LaAg4In (Cmmm)

This crystal was built from LaCu4In (Cmmm; itself a constructed crystal) by replacing Cu by Ag.

r2SCAN: meta-GGA DFT, gave the structure
HSE06: hybrid DFT, relaxed for itself

Computing times, on virtual CPUs of a shared AMD EPYC server
Method | k-points | One run
r2SCAN | 8×8×9 | 81 s on 1 CPU
r2SCAN+SOC | 8×8×9 | 85 s on 2 CPUs
HSE06 | 7×7×7 | 51 s on 6 CPUs
HSE03 | 7×7×7 | 53 s on 6 CPUs
One run is the wall time to compute the 6-atom cell from scratch, at fixed geometry with those k-points, plus any analysis of its bands, orbitals and charges, which differs between methods.

The plasma energy is the unscreened one, from the bands' slopes on the Fermi surface, which was sampled on a fine grid of its own, and not on the k-mesh. It is not the plasmon's energy, which is shifted by transitions between bands. Among metals that have been measured, Drude fits to optical data mostly come within 10% of such values for simple and noble metals. They are up to about 40% lower for transition metals and their compounds, and lower still for strongly correlated ones. The mean over directions is a root mean square. The resistivity is only the part that phonons cause in a perfect, ordered crystal, by the Boltzmann equation with harmonic phonons and no thermal expansion. In tests, half of 74 compounds measured 1.1 to 2 times r2SCAN's value, or 1.2 to 2.1 times PBEsol's, in part from their defects. A quarter measured more, carbides often several times as much, and a few about a third less than was computed. The mean over directions is the inverse of the mean conductivity, and is near a polycrystal's value. HSE06 tends to make a metal's bands too wide and its moments too large, so a GGA is often nearer to measurement.

The crystal is orthorhombic (Cmmm). Its primitive cell in extended XYZ format, in Å:
6
Lattice="2.822 -4.9365 0 2.822 4.9365 0 0 0 4.7242" pbc="T T T"
Ag 1.411 2.468 2.362
Ag 1.411 -2.468 2.362
Ag 2.822 -1.689 0
Ag 2.822 1.689 0
In 2.822 0 2.362
La 0 0 0

Property | Method and value
Formation energy (eV/atom) | r2SCAN gives −0.270, HSE06 gives −0.281
Volume per atom (Å³) | r2SCAN gives 21.94, HSE06 gives 22.32
Resistivity from phonons at 300 K (mean over directions), in μΩ cm | r2SCAN gives 22.4
Drude plasma energy (mean over directions), in eV | r2SCAN gives 4.62

It has no band gap in r2SCAN. It has none in HSE06 or HSE03 either.

At 0 K, r2SCAN finds no imaginary vibration in a supercell of 72 atoms, though the machine-learned potential PET-OMAD-S finds it unstable, with imaginary vibration at the zone centre (down to 37i cm⁻¹).